Relaxed structures from a DFT study of gaseous Sn(CF3); name: (trifluoromethyl)tin

They can include metastable forms and fragments. An ion may have rearranged or come apart. Learned potentials proposed many of the starting structures.

The neutral form of Sn(CF3) (1 C, 3 F and 1 Sn atoms, doublet), relaxed in ωB97X-D3(BJ):
5
pbc="F F F"
Sn 1.005 0.383 -1.821
F 0.745 -0.44 1.144
C -0.046 0 0.134
F -0.743 1.048 0.637
F -0.961 -0.991 -0.094

The cation of Sn(CF3) (1 C, 3 F and 1 Sn atoms, charge +1, singlet), relaxed in ωB97X-D3(BJ):
5
pbc="F F F"
Sn 0.997 0.366 -1.768
F 0.781 -0.428 1.091
C -0.082 -0.029 0.148
F -0.701 1.082 0.568
F -0.995 -0.991 -0.039

The anion of Sn(CF3) (1 C, 3 F and 1 Sn atoms, charge -1, triplet), relaxed in ωB97X-D3(BJ):
5
pbc="F F F"
Sn 1.056 0.406 -1.88
F 0.751 -0.439 1.138
C -0.054 -0.02 0.097
F -0.734 1.057 0.629
F -1.019 -1.004 0.017
